Relaxed point defects in Pb4ZrTi3O12 (I4mm)

Each is one defect in a periodic cell, named by the atoms that it adds and removes. Nearby atoms may have rearranged, and its site needn't be the most stable one. Unless it was free, the lattice is the bulk crystal's, which may come from another functional.

One O vacancy (O47Pb16Ti12Zr4), relaxed in r2SCAN:
79
Lattice="-7.8686 7.8686 0 7.8686 7.8686 0 0 -7.8686 -8.6695" pbc="T T T"
Pb -1.828 -5.928 -8.563
Pb -1.939 -1.926 -8.563
Pb -5.972 1.94 -8.588
Pb -1.939 1.926 -8.563
Pb -1.828 5.928 -8.563
Pb 1.897 5.929 -8.588
O -0.135 0 -8.091
O -0.031 7.869 -8.068
O -0.049 -3.985 -7.975
O -3.899 0 -7.951
O 4.042 0 -7.98
O -3.898 3.908 -8.027
O -0.049 3.985 -7.975
O 3.97 3.96 -8.027
Ti -3.944 3.937 -6.271
Ti 3.925 3.931 -6.271
Ti 0.014 -3.936 -6.232
Ti -3.928 0 -6.207
Ti 3.955 0 -6.237
Ti 0.014 3.936 -6.232
Zr -0.01 0 -6.131
Zr 0.001 7.869 -6.106
O 2.046 0 -5.857
O 3.944 1.982 -5.85
O -5.89 3.927 -5.861
O 1.979 3.941 -5.861
O -3.924 5.886 -5.85
O -0.025 -2.05 -5.786
O -3.931 1.985 -5.839
O -0.025 2.05 -5.786
O -1.985 3.937 -5.834
O 5.883 3.932 -5.834
O -0.01 5.819 -5.772
O 3.937 5.883 -5.839
O 2.049 7.869 -5.778
O -0.01 9.918 -5.772
O -2.051 0 -5.732
O -2.045 7.869 -5.738
Pb 2.046 2.04 -4.289
Pb -2.024 2.068 -4.275
Pb 5.822 2.062 -4.271
Pb -5.823 5.829 -4.289
Pb -2.047 5.807 -4.271
Pb 5.844 5.8 -4.275
Pb -5.818 2.019 -4.249
Pb 2.05 5.849 -4.249
O 0.061 0 -3.696
O -3.944 3.944 -3.748
O 3.925 3.925 -3.748
O 0.046 7.869 -3.682
O -0.003 3.93 -3.635
O -4.002 7.869 -3.64
O 3.868 7.869 -3.621
O -0.003 11.808 -3.635
Ti 0.048 0 -1.938
Ti 0.006 3.945 -1.892
Ti -3.987 7.869 -1.895
Ti -0.175 7.869 -1.932
Ti 4.115 7.869 -1.89
Ti 0.006 11.792 -1.892
Zr -3.945 3.925 -1.785
Zr 3.923 3.944 -1.785
O 0.013 1.955 -1.504
O 1.881 3.944 -1.454
O -0.011 5.943 -1.539
O 3.914 6.003 -1.476
O -5.919 7.869 -1.476
O -2.022 7.869 -1.529
O 5.973 7.869 -1.546
O 3.914 9.735 -1.476
O -0.011 9.794 -1.539
O 1.881 11.793 -1.454
O 0.013 13.783 -1.504
O -1.889 3.935 -1.45
O -3.959 5.977 -1.438
O -3.959 9.76 -1.438
O -1.889 11.802 -1.45
Pb 1.905 6.181 -0.039
Pb 1.905 9.556 -0.039
